Relaxed surfaces of AgTlS (Pbca)

Miller indices refer to the conventional cell with roughly a = 11.4 Å, b = 6.6 Å, c = 7.7 Å. A slab's termination, or an adsorbate's site, needn't be the most stable one. Unless it was free, the lattice is the bulk crystal's, which may come from another functional.

A (001) slab (16 Ag, 16 S and 16 Tl atoms), relaxed in r2SCAN:
48
Lattice="6.7135 0 0 0 11.5015 0 0 0 28.2323" pbc="T T F"
Tl 2.009 1.21 6.72
Tl 5.366 4.541 6.72
S 6.036 1.857 7.687
S 2.679 3.894 7.687
Ag 4.169 8.511 8.92
Ag 0.812 8.741 8.92
S 5.947 6.943 8.99
S 2.59 10.309 8.99
Ag 4.036 2.637 9.306
Ag 0.679 3.114 9.306
Tl 2.224 5.98 9.522
Tl 5.58 11.272 9.522
Tl 1.573 0.762 11.118
Tl 4.93 4.989 11.118
Ag 6.05 8.189 11.335
Ag 2.693 9.063 11.335
S 4.281 1.681 11.604
S 0.924 4.069 11.604
S 4.027 7.491 12.796
S 0.67 9.762 12.796
Ag 6.236 2.6 13.109
Ag 2.879 3.15 13.109
Tl 1.439 6.406 13.433
Tl 4.796 10.846 13.433
Tl 1.917 0.656 14.799
Tl 5.274 5.095 14.799
Ag 3.834 8.351 15.123
Ag 0.478 8.901 15.123
S 6.043 1.74 15.436
S 2.687 4.011 15.436
S 5.789 7.432 16.628
S 2.432 9.82 16.628
Ag 4.02 2.439 16.898
Ag 0.664 3.312 16.898
Tl 1.784 6.513 17.114
Tl 5.14 10.74 17.114
Tl 1.133 0.229 18.71
Tl 4.49 5.522 18.71
Ag 6.035 8.387 18.926
Ag 2.678 8.865 18.926
S 4.123 1.193 19.243
S 0.766 4.558 19.243
Ag 5.901 2.76 19.312
Ag 2.545 2.991 19.312
S 4.034 7.607 20.545
S 0.677 9.645 20.545
Tl 1.348 6.96 21.512
Tl 4.704 10.292 21.512

A (001) slab (16 Ag, 16 S and 16 Tl atoms), relaxed in r2SCAN:
48
Lattice="6.7135 0 0 0 11.5015 0 0 0 30.938" pbc="T T F"
Ag 2.007 8.616 8.633
Ag 5.364 8.636 8.633
Tl 5.205 1.09 8.66
Tl 1.849 4.66 8.66
S 3.682 6.96 8.701
S 0.326 10.292 8.701
Tl 2.141 0.611 10.361
Tl 5.498 5.14 10.361
Ag 3.775 8.153 11.015
Ag 0.418 9.099 11.015
S 6.296 1.686 11.123
S 2.939 4.064 11.123
S 5.932 7.347 12.354
S 2.575 9.905 12.354
Ag 4.246 2.452 12.507
Ag 0.89 3.299 12.507
Tl 1.956 6.419 12.911
Tl 5.313 10.833 12.911
Tl 1.439 0.704 14.219
Tl 4.796 5.046 14.219
Ag 6.158 8.313 14.672
Ag 2.801 8.939 14.672
S 4.164 1.627 14.847
S 0.807 4.124 14.847
S 4.164 7.378 16.091
S 0.807 9.875 16.091
Ag 6.158 2.562 16.266
Ag 2.801 3.188 16.266
Tl 1.439 6.455 16.719
Tl 4.796 10.797 16.719
Tl 1.956 0.668 18.027
Tl 5.313 5.082 18.027
Ag 4.246 8.203 18.431
Ag 0.89 9.049 18.431
S 5.932 1.596 18.585
S 2.575 4.155 18.585
S 6.296 7.437 19.815
S 2.939 9.815 19.815
Ag 3.775 2.402 19.923
Ag 0.418 3.349 19.923
Tl 2.141 6.362 20.577
Tl 5.498 10.89 20.577
S 3.682 1.209 22.237
S 0.326 4.541 22.237
Ag 2.007 2.866 22.305
Ag 5.364 2.885 22.305
Tl 5.205 6.841 22.278
Tl 1.849 10.411 22.278

A (010) slab (16 Ag, 16 S and 16 Tl atoms), relaxed in r2SCAN with the first 20 atoms held:
48
Lattice="7.5387 0 0 0 11.5015 0 0 0 26.6535" pbc="T T F"
S 6.379 4.095 10.74
S 4.929 9.846 10.74
Tl 6.916 0.664 11.398
Tl 4.392 6.415 11.398
Tl 3.147 0.664 11.899
Tl 0.623 6.415 11.899
S 2.609 4.095 12.556
S 1.16 9.846 12.556
Ag 4.924 3.177 12.74
Ag 6.384 8.928 12.74
Ag 1.154 2.574 13.913
Ag 2.615 8.325 13.913
S 6.379 1.656 14.097
S 4.929 7.407 14.097
Tl 6.916 5.087 14.755
Tl 4.392 10.837 14.755
Tl 3.147 5.087 15.255
Tl 0.623 10.837 15.255
S 2.609 1.656 15.913
S 1.16 7.407 15.913
S 5.652 1.142 7.153
Tl 3.452 3.369 7.245
S 5.656 6.893 7.153
Tl 0.318 9.12 7.245
Tl 0.013 4.927 7.907
Tl 3.756 10.678 7.907
Ag 0.32 1.033 8.039
Ag 3.449 6.784 8.039
Ag 5.687 2.532 9.101
Ag 5.621 8.283 9.101
S 2.349 1.517 9.171
S 1.42 7.268 9.171
Ag 1.185 3.188 10.645
Ag 2.585 8.939 10.645
Ag 4.954 2.563 16.008
Ag 6.354 8.313 16.008
S 6.119 4.234 17.483
S 5.189 9.984 17.483
Ag 1.918 3.218 17.552
Ag 1.852 8.969 17.552
Ag 4.089 4.717 18.615
Ag 7.219 10.468 18.615
Tl 3.782 0.824 18.746
Tl 7.526 6.574 18.746
Tl 7.221 2.382 19.409
Tl 4.087 8.133 19.409
S 1.882 4.608 19.5
S 1.887 10.359 19.5

A (110) slab (16 Ag, 16 S and 16 Tl atoms), relaxed in r2SCAN with the first 22 atoms held:
48
Lattice="7.5387 0 0 0 13.3175 0 0 0 25.6571" pbc="T T F"
Ag 6.384 5.793 10.72
Tl 4.392 8.639 10.828
Ag 4.924 12.972 11.024
S 2.609 0.54 11.328
Tl 0.623 8.387 11.26
S 6.379 10.975 11.43
Tl 4.392 3.128 11.498
Ag 1.154 11.86 11.734
Tl 0.623 2.876 11.93
Ag 2.615 5.722 12.038
S 4.929 6.422 12.659
S 2.609 10.059 12.998
Ag 4.924 10.76 13.619
Tl 6.916 0.289 13.727
Ag 6.384 4.622 13.923
Tl 3.147 0.036 14.159
S 1.16 5.507 14.228
S 4.929 2.624 14.329
Tl 6.916 8.095 14.397
Ag 2.615 3.509 14.633
Tl 3.147 7.842 14.829
Ag 1.154 10.689 14.937
S 2.548 13.158 7.351
Tl 7.026 3.808 7.853
Tl 3.531 10.665 7.885
Tl 3.139 3.59 8.316
Ag 6.757 7.525 8.324
Ag 4.487 0.705 8.413
S 1.194 8.874 8.439
S 4.963 5.945 8.465
Tl 7.049 11.339 8.531
Ag 2.696 6.922 8.844
Ag 1.044 0.583 9.12
S 6.369 1.559 9.652
S 1.195 5.05 10.076
S 6.344 11.432 15.582
S 1.17 1.605 16.005
Ag 6.495 2.581 16.538
Ag 4.843 9.56 16.813
Tl 0.49 5.143 17.126
Ag 3.052 2.46 17.244
S 6.344 7.608 17.218
S 2.576 10.537 17.192
Ag 0.782 8.957 17.333
Tl 4.399 12.892 17.341
Tl 4.008 5.817 17.772
Tl 0.513 12.674 17.805
S 4.99 3.324 18.306
